Relaxed structures: SrBiO3

Films of SrBiO3 with (11-20) faces were cut to different thicknesses. Each has the bulk's composition, and bare surfaces. Indices refer to the conventional cell of the ordered crystal (R-3). The in-plane lattice was held at the bulk's, and all atoms relaxed.

SrBiO3 (R-3), relaxed in HSE06:
{"group": "R-3", "cell": {"a": 6.08, "c": 14.585}, "sites": [["Bi", "3a", 0, 0, 0], ["Bi", "3b", 0, 0, 0.5], ["O", "18f", 0.0277, 0.4213, 0.7509], ["Sr", "6c", 0, 0, 0.2367]]}

SrBiO3 (R-3), relaxed in r2SCAN:
{"group": "R-3", "cell": {"a": 6.105, "c": 14.568}, "sites": [["Bi", "3a", 0, 0, 0], ["Bi", "3b", 0, 0, 0.5], ["O", "18f", 0.0259, 0.4199, 0.7514], ["Sr", "6c", 0, 0, 0.238]]}

SrBiO3 (R-3), relaxed in r2SCAN+D3(BJ)-ATM:
{"group": "R-3", "cell": {"a": 6.092, "c": 14.51}, "sites": [["Bi", "3a", 0, 0, 0], ["Bi", "3b", 0, 0, 0.5], ["O", "18f", 0.0254, 0.4193, 0.7512], ["Sr", "6c", 0, 0, 0.2388]]}

The (11-20) surface of SrBiO3 (R-3), 6.1 Å film, relaxed in HSE06:
20
Lattice="5.9965 0.0057 0 -0.178 8.5383 0 0 0 18.7468" pbc="T T F"
O 4.383 4.336 6.741
O 0.679 0.214 7.213
O 2.213 6.325 7.646
Sr 5.687 6.294 7.707
Bi 2.596 0.016 7.826
Sr 5.601 2.282 7.851
Bi 2.919 4.41 8.115
O 3.097 2.339 8.393
O 0.914 4.227 8.796
O 4.542 7.872 9.183
O 4.185 4.944 9.564
O 1.995 0.045 9.951
O 5.809 1.939 10.354
Bi 5.808 8.407 10.632
Sr 3.304 1.996 10.896
Bi 0.313 4.256 10.92
Sr 3.04 6.522 11.04
O 0.518 6.485 11.101
O 2.23 4.058 11.534
O 4.344 8.48 12.006

The (11-20) surface of SrBiO3 (R-3), 6.1 Å film, relaxed in PBEsol:
20
Lattice="5.9959 0 0 -0.1862 8.5431 0 0 0 18.7468" pbc="T T F"
O 4.417 4.334 6.741
O 0.654 0.192 7.279
O 2.219 6.345 7.712
Sr 5.598 2.273 7.842
Sr 5.702 6.279 7.755
Bi 2.614 0.031 7.866
Bi 2.938 4.399 8.129
O 3.135 2.299 8.41
O 0.884 4.195 8.738
O 4.466 7.873 9.162
O 4.248 4.941 9.585
O 2.021 0.076 10.008
O 5.765 1.972 10.336
Bi 5.776 8.415 10.618
Sr 3.303 1.999 10.905
Bi 0.291 4.24 10.881
O 0.5 6.47 11.035
Sr 3.013 6.536 10.992
O 2.251 4.08 11.467
O 4.298 8.481 12.005

The (11-20) surface of SrBiO3 (R-3), 6.1 Å film, relaxed in r2SCAN:
20
Lattice="6.0004 -0.0084 0 -0.1984 8.5576 0 0 0 18.7468" pbc="T T F"
O 4.393 4.326 6.732
O 0.674 0.192 7.238
O 2.222 6.346 7.691
Sr 5.685 6.29 7.742
Bi 2.62 0.024 7.824
Sr 5.602 2.265 7.839
Bi 2.915 4.4 8.115
O 3.097 2.312 8.402
O 0.883 4.223 8.786
O 4.489 7.899 9.178
O 4.214 4.924 9.568
O 2.018 0.052 9.961
O 5.804 1.954 10.345
Bi 5.788 8.423 10.632
Sr 3.299 2.001 10.907
Bi 0.281 4.251 10.923
Sr 3.018 6.534 11.005
O 0.481 6.486 11.056
O 2.227 4.083 11.508
O 4.31 8.498 12.014

The (11-20) surface of SrBiO3 (R-3), 6.1 Å film, relaxed in r2SCAN+D3(BJ)-ATM:
20
Lattice="5.9803 -0.0142 0 -0.2059 8.5345 0 0 0 18.7468" pbc="T T F"
O 4.381 4.303 6.734
O 0.672 0.191 7.231
O 2.215 6.326 7.671
Sr 5.661 6.271 7.736
Bi 2.619 0.023 7.817
Sr 5.587 2.253 7.842
Bi 2.901 4.385 8.113
O 3.078 2.299 8.403
O 0.876 4.219 8.793
O 4.466 7.873 9.177
O 4.195 4.907 9.57
O 2.012 0.041 9.953
O 5.789 1.947 10.344
Bi 5.761 8.395 10.634
Sr 3.281 1.993 10.905
Bi 0.268 4.237 10.929
Sr 3 6.51 11.011
O 0.467 6.469 11.076
O 2.215 4.07 11.515
O 4.28 8.478 12.013

The (11-20) surface of SrBiO3 (R-3), 9.1 Å film, relaxed in HSE06:
30
Lattice="5.9965 0.0057 0 -0.178 8.5383 0 0 0 21.791" pbc="T T F"
O 0.62 0.044 6.984
O 4.477 4.12 6.964
O 2.755 6.364 7.517
Bi 2.524 0.008 7.672
Sr 5.468 6.43 7.692
Sr 5.86 2.259 7.855
Bi 2.846 4.373 8.101
O 2.448 2.342 8.259
O 0.877 4.584 8.753
O 4.576 7.839 9.488
O 1.636 8.406 9.661
O 3.87 4.667 9.843
O 5.544 2.019 10.267
Sr 2.965 1.895 10.8
Bi 0 0 10.895
Bi -0.089 4.269 10.895
Sr 2.853 6.649 10.991
O 0.274 6.525 11.524
O 1.948 3.877 11.948
O 4.183 0.138 12.13
O 1.243 0.705 12.303
O 4.942 3.96 13.038
O 3.37 6.202 13.531
Bi 2.972 4.171 13.69
Sr -0.041 6.285 13.936
Sr 0.35 2.114 14.099
Bi 3.295 8.537 14.119
O 3.063 2.181 14.274
O 1.342 4.424 14.827
O 5.198 8.5 14.807

The (11-20) surface of SrBiO3 (R-3), 9.1 Å film, relaxed in PBEsol:
30
Lattice="5.9959 0 0 -0.1862 8.5431 0 0 0 21.791" pbc="T T F"
O 0.619 0.034 7.001
O 4.534 4.092 6.974
O 2.824 6.377 7.504
Bi 2.547 0.007 7.682
Sr 5.472 6.425 7.713
Sr 5.885 2.242 7.878
Bi 2.866 4.36 8.092
O 2.445 2.305 8.287
O 0.863 4.586 8.756
O 4.54 7.843 9.46
O 1.655 8.409 9.692
O 3.874 4.666 9.87
O 5.533 2.03 10.268
Sr 2.965 1.902 10.807
Bi 0 0 10.895
Bi -0.093 4.272 10.895
Sr 2.845 6.641 10.984
O 0.276 6.513 11.523
O 1.935 3.877 11.921
O 4.155 0.135 12.099
O 1.27 0.7 12.331
O 4.947 3.957 13.035
O 3.364 6.239 13.504
Bi 2.944 4.183 13.699
Sr -0.075 6.301 13.913
Sr 0.338 2.118 14.078
Bi 3.262 8.536 14.109
O 2.986 2.166 14.287
O 1.275 4.451 14.817
O 5.191 8.509 14.79

The (11-20) surface of SrBiO3 (R-3), 9.1 Å film, relaxed in r2SCAN:
30
Lattice="6.0004 -0.0084 0 -0.1984 8.5576 0 0 0 21.791" pbc="T T F"
O 4.503 4.109 6.95
O 0.633 0.042 6.977
O 2.767 6.38 7.521
Bi 2.55 0.013 7.665
Sr 5.479 6.429 7.699
Sr 5.855 2.23 7.864
Bi 2.847 4.365 8.079
O 2.453 2.316 8.276
O 0.862 4.578 8.758
O 4.542 7.867 9.461
O 1.628 8.422 9.663
O 3.869 4.652 9.843
O 5.552 2.02 10.285
Sr 2.966 1.907 10.817
Bi 0 0 10.895
Bi -0.099 4.279 10.895
Sr 2.836 6.642 10.974
O 0.25 6.53 11.506
O 1.933 3.898 11.948
O 4.174 0.127 12.128
O 1.26 0.682 12.33
O 4.94 3.971 13.033
O 3.349 6.234 13.515
Bi 2.955 4.184 13.712
Sr -0.053 6.319 13.927
Sr 0.323 2.121 14.092
Bi 3.252 8.536 14.126
O 3.035 2.169 14.27
O 1.299 4.441 14.841
O 5.169 8.507 14.814

The (11-20) surface of SrBiO3 (R-3), 9.1 Å film, relaxed in r2SCAN+D3(BJ)-ATM:
30
Lattice="5.9803 -0.0142 0 -0.2059 8.5345 0 0 0 21.791" pbc="T T F"
O 0.635 0.044 6.978
O 4.488 4.09 6.951
O 2.749 6.36 7.522
Bi 2.553 0.016 7.668
Sr 5.464 6.406 7.705
Sr 5.828 2.209 7.872
Bi 2.834 4.349 8.079
O 2.444 2.302 8.287
O 0.853 4.562 8.763
O 4.514 7.848 9.455
O 1.614 8.396 9.664
O 3.852 4.634 9.844
O 5.534 2.01 10.291
Sr 2.955 1.902 10.821
Bi 0 0 10.895
Bi -0.103 4.267 10.895
Sr 2.819 6.618 10.97
O 0.24 6.51 11.5
O 1.922 3.887 11.947
O 4.16 0.124 12.127
O 1.26 0.672 12.336
O 4.921 3.959 13.028
O 3.33 6.218 13.504
Bi 2.941 4.171 13.712
Sr -0.054 6.311 13.919
Sr 0.311 2.114 14.086
Bi 3.222 8.505 14.123
O 3.025 2.161 14.269
O 1.286 4.43 14.84
O 5.139 8.477 14.813

The (11-20) surface of SrBiO3 (R-3), 12.2 Å film, relaxed in HSE06:
40
Lattice="5.9965 0.0057 0 -0.178 8.5383 0 0 0 24.8351" pbc="T T F"
O 4.36 4.083 6.909
O 0.649 0.075 7.011
Sr 5.42 6.485 7.609
Bi 2.542 0.081 7.749
O 2.85 6.415 7.754
Sr 5.799 2.246 7.897
Bi 2.781 4.358 8.077
O 2.438 2.317 8.379
O 0.784 4.545 8.376
O 4.599 7.934 9.442
O 1.646 8.474 9.75
O 3.701 4.505 9.933
O 5.596 2.042 10.386
Bi 0.004 0.007 10.916
Sr 2.933 2.049 10.91
Bi 5.812 4.303 10.898
Sr 2.872 6.674 10.894
O 0.099 6.521 11.464
O 4.218 0.198 12.148
O 1.646 3.675 12.384
O 1.263 0.597 12.451
O 4.688 4.08 12.687
O 2.632 6.289 13.371
Sr -0.024 2.223 13.925
Bi 2.906 4.265 13.919
Sr 5.856 6.142 13.941
Bi 2.916 8.513 13.937
O 3.31 2.235 14.449
O 5.026 8.311 14.902
O 1.085 4.336 15.085
O 4.128 4.883 15.394
O 0.471 1.955 16.456
O 1.947 8.266 16.46
Bi -0.05 8.453 16.758
Sr 3.107 2.032 16.939
Bi 0.367 4.191 17.086
O -0.118 6.395 17.081
Sr 3.308 6.331 17.226
O 2.26 4.197 17.824
O 4.545 0.195 17.926

The (11-20) surface of SrBiO3 (R-3), 12.2 Å film, relaxed in PBEsol:
40
Lattice="5.9959 0 0 -0.1862 8.5431 0 0 0 24.8351" pbc="T T F"
O 0.67 0.068 7.021
O 4.48 4.078 6.974
O 2.884 6.416 7.65
Sr 5.468 6.475 7.634
Bi 2.588 0.069 7.753
Sr 5.867 2.235 7.919
Bi 2.83 4.362 8.095
O 2.434 2.309 8.379
O 0.807 4.576 8.531
O 4.568 7.892 9.407
O 1.682 8.49 9.771
O 3.702 4.522 9.983
O 5.572 2.046 10.355
Bi 5.994 0.003 10.904
Sr 2.947 2.046 10.923
Bi 5.848 4.302 10.877
Sr 2.849 6.673 10.929
O 0.165 6.508 11.447
O 4.205 0.171 12.115
O 1.627 3.651 12.363
O 1.278 0.621 12.472
O 4.696 4.1 12.72
O 2.554 6.307 13.389
Sr -0.043 2.226 13.913
Bi 2.907 4.269 13.931
Sr -0.13 6.142 13.906
Bi 2.866 8.513 13.958
O 3.329 2.225 14.48
O 5.012 8.292 14.852
O 1.037 4.324 15.064
O 4.147 4.922 15.428
O 1.912 8.239 16.304
O 0.471 1.963 16.456
Bi -0.111 8.453 16.74
Sr 3.034 2.036 16.916
Bi 0.317 4.202 17.082
Sr 3.246 6.34 17.201
O 5.831 6.399 17.185
O 2.235 4.204 17.814
O 4.421 0.194 17.861

The (11-20) surface of SrBiO3 (R-3), 12.2 Å film, relaxed in r2SCAN:
40
Lattice="6.0004 -0.0084 0 -0.1984 8.5576 0 0 0 24.8351" pbc="T T F"
O 4.404 4.084 6.918
O 0.661 0.068 6.998
Sr 5.436 6.476 7.617
Bi 2.568 0.076 7.73
O 2.837 6.422 7.721
Sr 5.802 2.214 7.903
Bi 2.786 4.356 8.068
O 2.437 2.303 8.374
O 0.773 4.547 8.444
O 4.57 7.948 9.411
O 1.648 8.495 9.743
O 3.698 4.506 9.939
O 5.598 2.045 10.385
Bi 0.005 0.008 10.908
Sr 2.942 2.052 10.919
Bi 5.83 4.3 10.885
Sr 2.852 6.674 10.897
O 0.11 6.532 11.45
O 4.224 0.179 12.141
O 1.619 3.674 12.371
O 1.282 0.601 12.464
O 4.677 4.087 12.694
O 2.592 6.3 13.385
Sr -0.041 2.223 13.916
Bi 2.896 4.266 13.927
Sr 5.851 6.149 13.938
Bi 2.873 8.524 13.951
O 3.304 2.221 14.45
O 5.005 8.318 14.896
O 1.055 4.337 15.092
O 4.133 4.875 15.424
O 1.93 8.286 16.391
O 0.464 1.971 16.462
Bi -0.084 8.477 16.767
Sr 3.1 2.052 16.932
Bi 0.333 4.199 17.105
O -0.134 6.41 17.114
Sr 3.267 6.348 17.218
O 2.24 4.206 17.838
O 4.497 0.182 17.917

The (11-20) surface of SrBiO3 (R-3), 12.2 Å film, relaxed in r2SCAN+D3(BJ)-ATM:
40
Lattice="5.9803 -0.0142 0 -0.2059 8.5345 0 0 0 24.8351" pbc="T T F"
O 4.387 4.065 6.923
O 0.661 0.068 7.003
Sr 5.418 6.451 7.627
Bi 2.569 0.076 7.737
O 2.815 6.401 7.723
Sr 5.771 2.191 7.915
Bi 2.772 4.339 8.076
O 2.428 2.291 8.39
O 0.761 4.528 8.463
O 4.545 7.928 9.41
O 1.638 8.467 9.748
O 3.683 4.494 9.944
O 5.579 2.036 10.391
Bi 0.007 0.01 10.91
Sr 2.936 2.046 10.931
Bi 5.815 4.284 10.882
Sr 2.838 6.652 10.904
O 0.107 6.516 11.45
O 4.216 0.175 12.145
O 1.604 3.661 12.37
O 1.283 0.599 12.465
O 4.652 4.071 12.69
O 2.575 6.279 13.385
Sr -0.049 2.214 13.904
Bi 2.88 4.251 13.925
Sr 5.824 6.128 13.931
Bi 2.847 8.496 13.953
O 3.289 2.21 14.444
O 4.978 8.287 14.891
O 1.044 4.327 15.087
O 4.116 4.853 15.426
O 0.459 1.969 16.445
O 1.92 8.266 16.372
Bi -0.091 8.456 16.759
Sr 3.096 2.055 16.92
Bi 0.318 4.184 17.098
O -0.133 6.394 17.112
Sr 3.243 6.33 17.208
O 2.226 4.192 17.832
O 4.481 0.181 17.912
